Relaxed structures from a DFT study of H2 adsorbed on Rh(111) precovered with 2.5 acac per nm²

They can include metastable forms and reference structures, such as a clean host or a free molecule. Learned potentials proposed many of the starting structures, and made any amorphous part.

A slab (C20H30O8Rh100), relaxed in rev-vdW-DF2 with the first 50 atoms held:
158
Lattice="13.4753 0 0 -6.7377 11.67 0 0 0 25" pbc="T T F"
Rh 0 1.556 6
Rh 2.695 1.556 6
Rh 5.39 1.556 6
Rh 8.085 1.556 6
Rh 10.78 1.556 6
Rh -1.347 3.89 6
Rh 1.348 3.89 6
Rh 4.043 3.89 6
Rh 6.738 3.89 6
Rh 9.433 3.89 6
Rh -2.695 6.224 6
Rh 0 6.224 6
Rh 2.695 6.224 6
Rh 5.39 6.224 6
Rh 8.085 6.224 6
Rh -4.043 8.558 6
Rh -1.347 8.558 6
Rh 1.348 8.558 6
Rh 4.043 8.558 6
Rh 6.738 8.558 6
Rh -5.39 10.892 6
Rh -2.695 10.892 6
Rh 0 10.892 6
Rh 2.695 10.892 6
Rh 5.39 10.892 6
Rh 1.348 0.778 8.2
Rh 4.043 0.778 8.2
Rh 6.738 0.778 8.2
Rh 9.433 0.778 8.2
Rh 12.128 0.778 8.2
Rh 0 3.112 8.2
Rh 2.695 3.112 8.2
Rh 5.39 3.112 8.2
Rh 8.085 3.112 8.2
Rh 10.78 3.112 8.2
Rh -1.347 5.446 8.2
Rh 1.348 5.446 8.2
Rh 4.043 5.446 8.2
Rh 6.738 5.446 8.2
Rh 9.433 5.446 8.2
Rh -2.695 7.78 8.2
Rh 0 7.78 8.2
Rh 2.695 7.78 8.2
Rh 5.39 7.78 8.2
Rh 8.085 7.78 8.2
Rh -4.043 10.114 8.2
Rh -1.347 10.114 8.2
Rh 1.348 10.114 8.2
Rh 4.043 10.114 8.2
Rh 6.738 10.114 8.2
Rh 6.734 2.332 10.346
Rh 9.43 2.333 10.346
Rh -1.345 7.009 10.338
Rh 6.736 6.995 10.331
Rh 0.009 0.02 10.383
Rh 2.707 0.014 10.396
Rh 8.086 0.01 10.401
Rh 10.778 0.007 10.369
Rh 1.359 2.343 10.353
Rh 4.035 2.34 10.367
Rh 12.122 2.33 10.353
Rh 5.404 4.649 10.414
Rh -2.668 4.652 10.386
Rh 0.011 4.676 10.366
Rh 2.715 4.681 10.392
Rh 8.097 4.682 10.394
Rh -4.036 6.994 10.402
Rh 1.355 6.998 10.404
Rh 4.04 7.012 10.369
Rh -5.378 9.332 10.376
Rh -2.697 9.339 10.364
Rh 0.003 9.339 10.368
Rh 5.403 9.335 10.386
Rh 2.706 9.358 10.412
Rh -1.365 11.661 10.376
Rh -0.039 1.526 12.535
Rh 5.35 1.559 12.489
Rh 8.018 1.551 12.515
Rh -1.324 3.853 12.541
Rh 1.354 3.915 12.545
Rh -2.695 6.187 12.513
Rh 5.357 6.214 12.545
Rh 1.336 8.568 12.501
Rh 6.751 8.561 12.526
Rh -5.415 10.909 12.502
Rh 5.392 10.877 12.51
Rh 10.767 1.563 12.635
Rh 4.023 3.902 12.571
Rh 6.735 3.857 12.578
Rh 9.423 3.901 12.566
Rh 8.028 6.242 12.582
Rh -0.049 6.27 12.579
Rh 2.667 6.267 12.604
Rh -1.356 8.567 12.587
Rh -2.729 10.886 12.592
Rh -0.021 10.889 12.612
Rh 2.683 10.926 12.597
Rh 2.677 1.571 12.674
Rh -4.022 8.574 12.684
Rh 4.051 8.574 12.732
H -0.283 11.363 14.222
O -0.221 2.697 14.272
O 7.801 2.679 14.321
O -1.604 6.44 14.278
O 7.117 7.301 14.264
H 0.225 10.616 14.267
O 9.309 0.035 14.536
C 1.031 3.23 14.511
C 5.818 6.831 14.491
C -1.785 7.8 14.518
C 10.212 2.318 14.63
C 9.038 3.209 14.558
O 3.948 3.636 14.606
O 2.814 6.701 14.615
C 4.873 7.977 14.643
C -3.235 8.147 14.646
O -2.911 10.534 14.614
C 10.322 0.877 14.714
C 2.072 2.156 14.662
C -3.699 9.491 14.82
C 3.438 2.495 14.949
C 3.463 7.824 14.864
H 11.084 2.833 15.044
H 5.109 11.046 15.028
H -3.867 7.354 15.069
H 5.328 8.863 15.105
H 1.704 1.244 15.154
H 8.373 5.161 15.238
H -5.512 10.609 15.177
H 6.258 4.847 15.288
H 0.19 5.04 15.335
H 1.822 9.153 15.326
H 0.162 7.968 15.414
C 11.496 0.317 15.492
H 12.334 1.022 15.542
C 9.066 4.366 15.538
H 5.343 1.752 15.595
C 0.99 4.319 15.56
H 10.078 4.789 15.605
H 1.944 4.856 15.62
C 5.743 5.774 15.57
C -0.869 8.281 15.62
C -4.94 9.779 15.629
H 7.888 8.898 15.711
H -0.923 9.371 15.739
H 4.697 5.523 15.777
C 2.754 8.789 15.777
H 3.975 0.604 15.854
C 4.28 1.656 15.867
H 3.37 9.659 16.019
H 11.153 0.081 16.515
H 0.772 3.85 16.539
H 8.764 3.998 16.537
H 6.213 6.182 16.485
H -1.187 7.807 16.569
H -4.621 10.1 16.637
H 2.497 8.247 16.704
H 4.159 2.059 16.889

A slab (C20H30O8Rh100), relaxed in rev-vdW-DF2 with the first 50 atoms held:
158
Lattice="13.4753 0 0 -6.7377 11.67 0 0 0 25" pbc="T T F"
Rh 0 1.556 6
Rh 2.695 1.556 6
Rh 5.39 1.556 6
Rh 8.085 1.556 6
Rh 10.78 1.556 6
Rh -1.347 3.89 6
Rh 1.348 3.89 6
Rh 4.043 3.89 6
Rh 6.738 3.89 6
Rh 9.433 3.89 6
Rh -2.695 6.224 6
Rh 0 6.224 6
Rh 2.695 6.224 6
Rh 5.39 6.224 6
Rh 8.085 6.224 6
Rh -4.043 8.558 6
Rh -1.347 8.558 6
Rh 1.348 8.558 6
Rh 4.043 8.558 6
Rh 6.738 8.558 6
Rh -5.39 10.892 6
Rh -2.695 10.892 6
Rh 0 10.892 6
Rh 2.695 10.892 6
Rh 5.39 10.892 6
Rh 1.348 0.778 8.2
Rh 4.043 0.778 8.2
Rh 6.738 0.778 8.2
Rh 9.433 0.778 8.2
Rh 12.128 0.778 8.2
Rh 0 3.112 8.2
Rh 2.695 3.112 8.2
Rh 5.39 3.112 8.2
Rh 8.085 3.112 8.2
Rh 10.78 3.112 8.2
Rh -1.347 5.446 8.2
Rh 1.348 5.446 8.2
Rh 4.043 5.446 8.2
Rh 6.738 5.446 8.2
Rh 9.433 5.446 8.2
Rh -2.695 7.78 8.2
Rh 0 7.78 8.2
Rh 2.695 7.78 8.2
Rh 5.39 7.78 8.2
Rh 8.085 7.78 8.2
Rh -4.043 10.114 8.2
Rh -1.347 10.114 8.2
Rh 1.348 10.114 8.2
Rh 4.043 10.114 8.2
Rh 6.738 10.114 8.2
Rh 9.418 2.334 10.332
Rh -2.696 4.673 10.341
Rh -2.693 9.335 10.329
Rh 5.394 9.334 10.35
Rh -6.727 11.662 10.348
Rh 10.768 0.004 10.363
Rh 1.346 2.34 10.357
Rh 4.049 2.337 10.367
Rh 6.746 2.328 10.416
Rh 12.106 2.327 10.367
Rh 0.008 4.672 10.37
Rh 2.707 4.667 10.376
Rh 5.4 4.654 10.414
Rh 8.073 4.679 10.369
Rh -1.344 6.989 10.367
Rh 1.337 7.007 10.391
Rh 4.046 7.013 10.384
Rh 6.747 7.011 10.401
Rh 9.421 7.017 10.396
Rh -0.002 9.34 10.363
Rh 2.677 9.328 10.362
Rh 8.083 9.333 10.391
Rh -4.052 11.667 10.378
Rh -1.352 11.668 10.406
Rh 1.345 11.653 10.426
Rh 8.117 1.545 12.539
Rh -0.04 1.565 12.495
Rh 2.667 1.557 12.487
Rh -1.353 3.887 12.498
Rh 9.451 3.933 12.534
Rh -2.694 6.211 12.498
Rh 2.707 6.214 12.521
Rh 5.375 6.237 12.516
Rh -1.339 8.517 12.534
Rh 4.004 8.526 12.537
Rh -2.73 10.897 12.517
Rh 2.704 10.852 12.548
Rh 5.393 10.931 12.518
Rh 5.409 1.557 12.611
Rh 10.751 1.611 12.581
Rh 1.35 3.861 12.604
Rh 4.032 3.903 12.606
Rh -0.017 6.19 12.583
Rh 8.094 6.259 12.592
Rh -4.001 8.574 12.575
Rh 1.311 8.559 12.591
Rh 6.705 8.589 12.647
Rh -5.436 10.94 12.585
Rh -0.033 10.855 12.731
Rh 6.781 3.932 12.756
H 4.953 1.874 14.229
O -3.094 9.672 14.22
H 5.706 1.384 14.271
O 9.322 1.868 14.279
O 3.821 9.719 14.261
C 9.176 3.241 14.483
C -1.832 9.135 14.467
C 5.062 10.278 14.474
O 8.046 5.996 14.637
O 1.145 8.872 14.629
C 6.134 9.225 14.622
C -0.835 10.235 14.647
C 7.736 3.604 14.689
O 0.216 6.037 14.672
O -5.496 10.735 14.683
O 3.699 3.545 14.773
C 1.343 3.972 14.757
C 7.296 4.95 14.909
C 1.325 5.429 14.893
C 0.552 9.998 14.924
C 2.508 3.158 15.031
H 0.379 3.523 15.033
H 5.757 8.322 15.127
C 7.424 9.67 15.108
H -1.262 11.118 15.142
H 7.147 2.828 15.196
H 11.208 3.521 15.168
H 10.969 0.445 15.271
H 2.445 7.223 15.344
H -2.616 7.283 15.252
H 3.006 1.081 15.411
H 5.53 6.07 15.392
H 12.725 0.262 15.527
C 10.183 3.79 15.473
H 10.106 4.883 15.541
C -1.871 8.051 15.518
C 5.029 11.397 15.5
H 3.366 5.678 15.585
H -0.891 7.574 15.624
H 2.334 10.967 15.638
H 1.298 1.494 15.731
C 2.394 6.171 15.652
C 2.329 1.865 15.781
C 6.115 5.229 15.798
H 7.574 0.25 15.891
H 5.461 4.359 15.915
H 8.206 7.865 15.924
C 1.27 10.911 15.883
C 8.079 8.919 16.227
H 9.989 3.351 16.471
H -2.167 8.503 16.484
H -4.424 9.363 16.465
H 4.838 10.961 16.5
H 2.071 6.157 16.713
H 2.581 2.059 16.841
H 6.503 5.537 16.787
H 1.172 10.477 16.895
H 7.423 8.929 17.113

A slab (C20H30O8Rh100), relaxed in rev-vdW-DF2 with the first 50 atoms held:
158
Lattice="13.4753 0 0 -6.7377 11.67 0 0 0 25" pbc="T T F"
Rh 0 1.556 6
Rh 2.695 1.556 6
Rh 5.39 1.556 6
Rh 8.085 1.556 6
Rh 10.78 1.556 6
Rh -1.347 3.89 6
Rh 1.348 3.89 6
Rh 4.043 3.89 6
Rh 6.738 3.89 6
Rh 9.433 3.89 6
Rh -2.695 6.224 6
Rh 0 6.224 6
Rh 2.695 6.224 6
Rh 5.39 6.224 6
Rh 8.085 6.224 6
Rh -4.043 8.558 6
Rh -1.347 8.558 6
Rh 1.348 8.558 6
Rh 4.043 8.558 6
Rh 6.738 8.558 6
Rh -5.39 10.892 6
Rh -2.695 10.892 6
Rh 0 10.892 6
Rh 2.695 10.892 6
Rh 5.39 10.892 6
Rh 1.348 0.778 8.2
Rh 4.043 0.778 8.2
Rh 6.738 0.778 8.2
Rh 9.433 0.778 8.2
Rh 12.128 0.778 8.2
Rh 0 3.112 8.2
Rh 2.695 3.112 8.2
Rh 5.39 3.112 8.2
Rh 8.085 3.112 8.2
Rh 10.78 3.112 8.2
Rh -1.347 5.446 8.2
Rh 1.348 5.446 8.2
Rh 4.043 5.446 8.2
Rh 6.738 5.446 8.2
Rh 9.433 5.446 8.2
Rh -2.695 7.78 8.2
Rh 0 7.78 8.2
Rh 2.695 7.78 8.2
Rh 5.39 7.78 8.2
Rh 8.085 7.78 8.2
Rh -4.043 10.114 8.2
Rh -1.347 10.114 8.2
Rh 1.348 10.114 8.2
Rh 4.043 10.114 8.2
Rh 6.738 10.114 8.2
Rh 0 4.662 10.349
Rh -1.355 6.993 10.345
Rh 2.697 9.326 10.339
Rh 1.347 11.666 10.34
Rh 2.709 0.006 10.353
Rh -1.35 2.345 10.355
Rh 1.372 2.347 10.402
Rh 4.037 2.349 10.419
Rh 6.741 2.337 10.396
Rh 9.413 2.343 10.405
Rh 2.697 4.652 10.416
Rh 5.388 4.671 10.361
Rh 8.078 4.672 10.352
Rh 10.761 4.662 10.384
Rh -4.044 7.004 10.402
Rh 1.341 6.993 10.377
Rh 4.051 7.007 10.401
Rh 6.737 7.018 10.371
Rh -5.382 9.338 10.352
Rh -2.678 9.323 10.383
Rh -0.01 9.33 10.364
Rh 5.397 9.316 10.401
Rh -6.72 11.665 10.368
Rh -1.343 11.665 10.38
Rh 4.033 11.667 10.369
Rh -0.033 1.559 12.502
Rh 5.378 1.56 12.515
Rh 10.792 1.565 12.511
Rh -2.728 6.219 12.525
Rh 2.688 6.236 12.516
Rh 8.093 6.247 12.506
Rh 1.355 8.541 12.478
Rh -2.65 10.888 12.513
Rh 5.409 10.923 12.5
Rh 2.689 1.549 12.627
Rh 8.084 1.514 12.581
Rh 6.759 3.844 12.608
Rh -1.354 3.858 12.572
Rh 1.32 3.893 12.626
Rh 4.051 3.913 12.63
Rh 9.396 3.876 12.632
Rh 5.354 6.246 12.58
Rh 0.015 6.259 12.577
Rh -4.058 8.538 12.593
Rh -1.331 8.534 12.615
Rh 4.043 8.59 12.624
Rh 6.752 8.591 12.609
Rh -0.017 10.912 12.589
Rh 2.749 10.887 12.568
Rh -5.394 10.953 12.591
C 6.724 5.228 14.3
C -1.09 5.611 14.374
H 7.377 6.138 14.443
C -4.271 10.251 14.364
C 1.592 10.272 14.375
O 7.809 0.954 14.527
H -2.18 5.807 14.547
H 1.161 9.263 14.548
H -3.169 10.373 14.524
O 2.475 0.975 14.584
O 0.593 3.858 14.561
O 8.775 4.008 14.633
C -0.694 4.203 14.628
O 4.419 4.49 14.564
C 5.295 5.492 14.636
O -0.888 7.997 14.597
O 7.398 8.635 14.578
C -4.765 8.882 14.648
O 3.706 9.153 14.585
C 3.043 10.31 14.639
C 0.633 11.367 14.622
C -0.278 6.808 14.659
C -4.968 11.522 14.667
C 7.47 4.041 14.78
H 1.675 7.454 15.347
H 4.685 11.521 15.29
H 12.053 2.34 15.43
H 5.445 0.192 15.466
H 9.817 0.616 15.538
H 0.024 0.778 15.478
C -1.519 3.417 15.621
H 10.893 3.69 15.581
H 1.343 5.718 15.603
C 0.897 6.72 15.604
H 3.956 6.875 15.601
H 9.227 6.993 15.563
H 5.667 7.394 15.605
H -2.935 8.209 15.611
H -0.84 10.119 15.606
H 6.763 10.645 15.605
C -0.468 11.152 15.637
C 3.636 11.341 15.564
H 5.866 2.931 15.724
C 4.994 6.531 15.684
C -4.022 8.064 15.68
C -6.101 11.554 15.656
C 6.887 3.272 15.938
H 7.527 2.424 16.188
H 2.653 2.986 16.518
H -1.13 3.621 16.636
H 0.534 6.956 16.621
H 3.623 10.933 16.592
H -0.056 11.346 16.645
H 5.124 6.062 16.677
H -4.364 8.377 16.684
H -5.668 11.646 16.669
H 6.835 3.962 16.801
H 2.787 3.124 17.247

A slab (C20H30O8Rh100), relaxed in rev-vdW-DF2 with the first 50 atoms held:
158
Lattice="13.4753 0 0 -6.7377 11.67 0 0 0 25" pbc="T T F"
Rh 0 1.556 6
Rh 2.695 1.556 6
Rh 5.39 1.556 6
Rh 8.085 1.556 6
Rh 10.78 1.556 6
Rh -1.347 3.89 6
Rh 1.348 3.89 6
Rh 4.043 3.89 6
Rh 6.738 3.89 6
Rh 9.433 3.89 6
Rh -2.695 6.224 6
Rh 0 6.224 6
Rh 2.695 6.224 6
Rh 5.39 6.224 6
Rh 8.085 6.224 6
Rh -4.043 8.558 6
Rh -1.347 8.558 6
Rh 1.348 8.558 6
Rh 4.043 8.558 6
Rh 6.738 8.558 6
Rh -5.39 10.892 6
Rh -2.695 10.892 6
Rh 0 10.892 6
Rh 2.695 10.892 6
Rh 5.39 10.892 6
Rh 1.348 0.778 8.2
Rh 4.043 0.778 8.2
Rh 6.738 0.778 8.2
Rh 9.433 0.778 8.2
Rh 12.128 0.778 8.2
Rh 0 3.112 8.2
Rh 2.695 3.112 8.2
Rh 5.39 3.112 8.2
Rh 8.085 3.112 8.2
Rh 10.78 3.112 8.2
Rh -1.347 5.446 8.2
Rh 1.348 5.446 8.2
Rh 4.043 5.446 8.2
Rh 6.738 5.446 8.2
Rh 9.433 5.446 8.2
Rh -2.695 7.78 8.2
Rh 0 7.78 8.2
Rh 2.695 7.78 8.2
Rh 5.39 7.78 8.2
Rh 8.085 7.78 8.2
Rh -4.043 10.114 8.2
Rh -1.347 10.114 8.2
Rh 1.348 10.114 8.2
Rh 4.043 10.114 8.2
Rh 6.738 10.114 8.2
Rh 4.042 2.337 10.332
Rh 4.043 6.994 10.337
Rh 9.424 7.003 10.341
Rh -2.695 9.332 10.347
Rh -1.358 11.66 10.339
Rh 0.014 0.016 10.397
Rh 2.678 0.017 10.403
Rh 8.083 0.002 10.365
Rh 10.791 0.017 10.38
Rh -1.337 2.343 10.353
Rh 1.346 2.34 10.396
Rh 6.741 2.337 10.362
Rh 9.419 2.329 10.359
Rh 8.094 4.647 10.417
Rh 0.018 4.684 10.391
Rh 2.684 4.66 10.394
Rh 5.389 4.676 10.428
Rh 10.775 4.675 10.368
Rh -1.349 6.982 10.4
Rh 1.346 7.005 10.369
Rh 6.739 6.992 10.413
Rh -5.395 9.347 10.368
Rh 0.017 9.325 10.366
Rh 2.714 9.33 10.38
Rh 5.406 9.335 10.375
Rh 5.411 1.501 12.528
Rh 10.733 1.518 12.532
Rh -1.355 3.929 12.527
Rh 4.019 3.884 12.528
Rh 8.081 6.191 12.531
Rh -1.359 8.588 12.495
Rh 4.067 8.571 12.523
Rh -2.69 10.88 12.503
Rh -0.009 10.879 12.502
Rh 2.683 10.884 12.509
Rh 5.368 10.911 12.503
Rh 8.045 1.52 12.602
Rh -0.037 1.575 12.65
Rh 2.742 1.567 12.583
Rh 9.431 3.843 12.562
Rh 1.304 3.919 12.584
Rh 2.661 6.225 12.56
Rh 5.342 6.244 12.604
Rh -2.747 6.275 12.577
Rh -0.032 6.283 12.625
Rh -4.034 8.593 12.573
Rh -5.383 10.918 12.608
Rh 6.689 3.863 12.652
Rh 1.363 8.578 12.709
Rh 6.776 8.598 12.683
O 10.516 2.73 14.235
O 3.78 2.715 14.272
O 9.18 6.488 14.291
O 4.443 7.341 14.263
C 5.028 2.153 14.471
C -1.71 3.266 14.478
C 3.139 6.883 14.497
C -4.451 7.854 14.507
C -0.66 2.191 14.618
C 6.093 3.214 14.629
O 0.112 6.815 14.629
C 2.209 8.045 14.626
C 7.58 8.219 14.649
O -5.566 10.611 14.641
O 7.976 1.736 14.703
O 1.223 3.654 14.652
C 0.786 7.946 14.806
C 7.13 9.566 14.849
H 2.677 8.945 15.048
H 12.425 1.29 15.116
C 0.653 2.592 15.073
C 7.41 2.817 15.082
H 5.713 4.122 15.123
H 6.945 7.431 15.079
H 4.191 0.308 15.218
H -0.863 9.3 15.18
H 5.312 10.674 15.23
H -2.557 5.069 15.309
H 3.652 4.951 15.351
H -2.489 7.962 15.371
H 5.952 0.48 15.498
C 4.995 1.016 15.475
C -1.743 4.362 15.521
H -0.799 4.918 15.556
C 3.073 5.851 15.598
C -3.492 8.365 15.559
C 0.098 9.011 15.629
H -3.464 9.463 15.571
H 5.246 8.952 15.727
C 5.889 9.838 15.662
H 0.724 9.91 15.724
H 8.212 4.685 15.764
H 2.035 5.546 15.773
H 1.353 0.749 15.895
C 8.098 3.65 16.127
C 1.322 1.817 16.169
H 2.334 2.199 16.338
H 9.087 3.234 16.348
H 4.79 1.424 16.484
H -1.928 3.901 16.511
H 3.483 6.306 16.52
H -3.827 8.008 16.552
H -0.104 8.603 16.636
H 6.206 10.139 16.676
H 7.484 3.683 17.042
H 0.724 1.904 17.092
H 7.549 0.738 18.215
H 7.438 0.849 18.95

A slab (C20H30O8Rh100), relaxed in rev-vdW-DF2 with the first 50 atoms held:
158
Lattice="13.4753 0 0 -6.7377 11.67 0 0 0 25" pbc="T T F"
Rh 0 1.556 6
Rh 2.695 1.556 6
Rh 5.39 1.556 6
Rh 8.085 1.556 6
Rh 10.78 1.556 6
Rh -1.347 3.89 6
Rh 1.348 3.89 6
Rh 4.043 3.89 6
Rh 6.738 3.89 6
Rh 9.433 3.89 6
Rh -2.695 6.224 6
Rh 0 6.224 6
Rh 2.695 6.224 6
Rh 5.39 6.224 6
Rh 8.085 6.224 6
Rh -4.043 8.558 6
Rh -1.347 8.558 6
Rh 1.348 8.558 6
Rh 4.043 8.558 6
Rh 6.738 8.558 6
Rh -5.39 10.892 6
Rh -2.695 10.892 6
Rh 0 10.892 6
Rh 2.695 10.892 6
Rh 5.39 10.892 6
Rh 1.348 0.778 8.2
Rh 4.043 0.778 8.2
Rh 6.738 0.778 8.2
Rh 9.433 0.778 8.2
Rh 12.128 0.778 8.2
Rh 0 3.112 8.2
Rh 2.695 3.112 8.2
Rh 5.39 3.112 8.2
Rh 8.085 3.112 8.2
Rh 10.78 3.112 8.2
Rh -1.347 5.446 8.2
Rh 1.348 5.446 8.2
Rh 4.043 5.446 8.2
Rh 6.738 5.446 8.2
Rh 9.433 5.446 8.2
Rh -2.695 7.78 8.2
Rh 0 7.78 8.2
Rh 2.695 7.78 8.2
Rh 5.39 7.78 8.2
Rh 8.085 7.78 8.2
Rh -4.043 10.114 8.2
Rh -1.347 10.114 8.2
Rh 1.348 10.114 8.2
Rh 4.043 10.114 8.2
Rh 6.738 10.114 8.2
Rh 9.432 2.336 10.348
Rh -1.346 7.004 10.338
Rh 6.736 6.995 10.331
Rh 0.007 9.329 10.344
Rh 0.008 0.02 10.385
Rh 2.705 0.014 10.398
Rh 8.09 0.012 10.39
Rh 10.781 0.007 10.37
Rh 1.357 2.344 10.354
Rh 4.03 2.343 10.365
Rh 6.735 2.333 10.351
Rh 12.121 2.33 10.355
Rh 5.405 4.648 10.416
Rh -2.667 4.653 10.388
Rh 0.01 4.676 10.369
Rh 2.716 4.68 10.392
Rh 8.096 4.683 10.396
Rh -4.037 6.994 10.406
Rh 1.356 6.99 10.402
Rh 4.04 7.011 10.37
Rh -5.379 9.334 10.379
Rh -2.701 9.339 10.36
Rh 5.403 9.335 10.387
Rh 2.711 9.355 10.41
Rh -1.367 11.663 10.369
Rh -0.045 1.524 12.537
Rh 5.353 1.541 12.494
Rh 7.998 1.521 12.53
Rh -1.325 3.85 12.549
Rh 1.352 3.915 12.546
Rh -2.695 6.189 12.519
Rh 5.356 6.213 12.546
Rh 1.329 8.584 12.499
Rh 6.752 8.561 12.529
Rh -5.417 10.907 12.506
Rh -0.032 10.876 12.504
Rh 5.389 10.877 12.514
Rh 10.754 1.557 12.637
Rh 6.736 3.85 12.584
Rh 4.021 3.901 12.569
Rh 9.422 3.899 12.562
Rh 8.028 6.243 12.585
Rh -0.05 6.276 12.583
Rh 2.662 6.27 12.604
Rh -1.346 8.588 12.571
Rh -2.709 10.89 12.603
Rh 2.659 10.92 12.599
Rh 2.677 1.569 12.68
Rh -4.016 8.577 12.684
Rh 4.048 8.575 12.73
O -0.24 2.698 14.271
O 7.771 2.71 14.307
O -1.575 6.471 14.279
O 7.112 7.301 14.267
O 9.246 0.048 14.524
C 1.015 3.231 14.51
C 9.016 3.227 14.549
C 5.812 6.83 14.491
C -1.761 7.833 14.502
C 10.177 2.32 14.631
O 3.921 3.647 14.598
O 2.806 6.705 14.616
C 4.866 7.976 14.644
C -3.212 8.165 14.645
O -2.916 10.555 14.617
C 10.27 0.878 14.709
C 2.054 2.156 14.664
C -3.688 9.503 14.828
C 3.424 2.493 14.933
C 3.456 7.826 14.868
H 5.039 11.03 15.03
H 11.053 2.823 15.052
H -3.831 7.365 15.075
H 5.323 8.862 15.107
H 1.689 1.244 15.159
H 8.373 5.185 15.233
H -5.507 10.604 15.199
H 6.252 4.845 15.285
H 0.178 5.044 15.333
H 1.858 9.227 15.288
H 0.194 7.969 15.365
C 11.435 0.306 15.491
H 12.279 1.004 15.538
H 5.337 1.702 15.506
C 9.054 4.38 15.533
C -0.811 8.368 15.549
H -0.787 9.466 15.548
C 0.975 4.32 15.558
H 10.071 4.79 15.606
H 1.931 4.852 15.62
C 5.735 5.771 15.568
C -4.928 9.774 15.643
H 7.906 8.888 15.721
C 4.286 1.659 15.834
H 4.689 5.519 15.771
C 2.745 8.797 15.773
H 3.95 0.618 15.881
H 3.391 9.626 16.077
H 11.09 0.08 16.516
H 0.754 3.851 16.537
H 8.743 4.011 16.529
H 6.203 6.178 16.485
H -1.144 8.02 16.546
H 2.414 8.242 16.667
H -4.609 10.091 16.653
H 4.236 2.11 16.842
H 1.723 11.308 17.854
H 1.734 11.025 18.55
